Relaxed surfaces of La7Te6Rh2Pt2K (P-3m1)

Miller indices refer to the conventional cell with roughly a = 4.4 Å, c = 32.8 Å. A slab's termination, or an adsorbate's site, needn't be the most stable one. Unless it was free, the lattice is the bulk crystal's, which may come from another functional.

A (0001) slab (2 K, 14 La, 4 Pt, 4 Rh and 12 Te atoms), relaxed in r2SCAN+rVV10:
36
Lattice="4.4115 0 0 0 7.6409 0 0 0 48.3955" pbc="T T F"
K 0 0.006 8.142
Te 0 2.604 10.141
Te 2.206 6.307 10.155
La 2.206 1.288 12.01
La 0 5.08 12.073
Te 0 0.01 14.034
Te 2.206 3.809 14.057
La 0 2.544 16.195
La 2.206 6.371 16.192
Rh 2.206 1.273 18.134
Rh 0 5.094 18.131
Pt 0 0 18.159
Pt 2.206 3.82 18.161
La 0 2.547 20.077
La 2.206 6.366 20.076
Te 2.206 1.272 22.227
Te 0 5.094 22.228
La 0 0 24.198
La 2.206 3.82 24.197
Te 0 2.548 26.168
Te 2.206 6.368 26.168
La 2.206 1.273 28.318
La 0 5.096 28.32
Pt 0 0 30.235
Pt 2.206 3.821 30.237
Rh 0 2.547 30.262
Rh 2.206 6.367 30.264
La 2.206 1.276 32.2
La 0 5.091 32.204
Te 0 0.011 34.339
Te 2.206 3.811 34.362
La 2.206 6.382 36.322
La 0 2.532 36.385
Te 0 5.154 38.24
Te 2.206 1.217 38.255
K 2.206 3.814 40.253

A (0001) slab with LaTe2 beyond the crystal's formula (1 K, 8 La, 2 Pt, 2 Rh and 8 Te atoms), relaxed in r2SCAN+rVV10:
21
Lattice="4.4115 0 0 -2.2057 3.8205 0 0 0 52.3367" pbc="T T F"
Te 2.206 1.273 7.83
La 0 0 9.557
Te 0 2.547 11.722
La 2.206 1.273 13.884
Pt 0 0 15.813
Rh 0 2.547 15.855
La 2.206 1.273 17.791
Te 0 0 19.935
La 0 2.547 21.929
Te 2.206 1.273 23.832
K 0 0 26.168
Te 0 2.547 28.505
La 2.206 1.273 30.407
Te 0 0 32.402
La 0 2.547 34.546
Pt 0 0 36.523
Rh 2.206 1.273 36.481
La 0 2.547 38.453
Te 2.206 1.273 40.615
La 0 0 42.78
Te 0 2.547 44.507

A (0001) slab with La7Pt2Rh2Te6 beyond the crystal's formula (1 K, 14 La, 4 Pt, 4 Rh and 12 Te atoms), relaxed in r2SCAN+rVV10:
35
Lattice="4.4115 0 0 -2.2057 3.8205 0 0 0 76.4791" pbc="T T F"
Te 0 2.547 7.826
La 2.206 1.273 9.55
Te 0 0 11.71
La 0 2.547 13.873
Pt 0 0 15.831
Rh 2.206 1.273 15.803
La 0 2.547 17.752
Te 2.206 1.273 19.886
La 0 0 21.846
Te 0 2.547 23.825
La 2.206 1.273 25.987
Pt 0 0 27.899
Rh 0 2.547 27.923
La 2.206 1.273 29.868
Te 0 0 32.013
La 0 2.547 34.006
Te 2.206 1.273 35.905
K 0 0 38.24
Te 0 2.547 40.574
La 2.206 1.273 42.473
Te 0 0 44.467
La 0 2.547 46.611
Pt 0 0 48.58
Rh 2.206 1.273 48.556
La 0 2.547 50.492
Te 2.206 1.273 52.655
La 0 0 54.633
Te 0 2.547 56.594
La 2.206 1.273 58.727
Pt 0 0 60.648
Rh 0 2.547 60.676
La 2.206 1.273 62.607
Te 0 0 64.769
La 0 2.547 66.929
Te 2.206 1.273 68.653
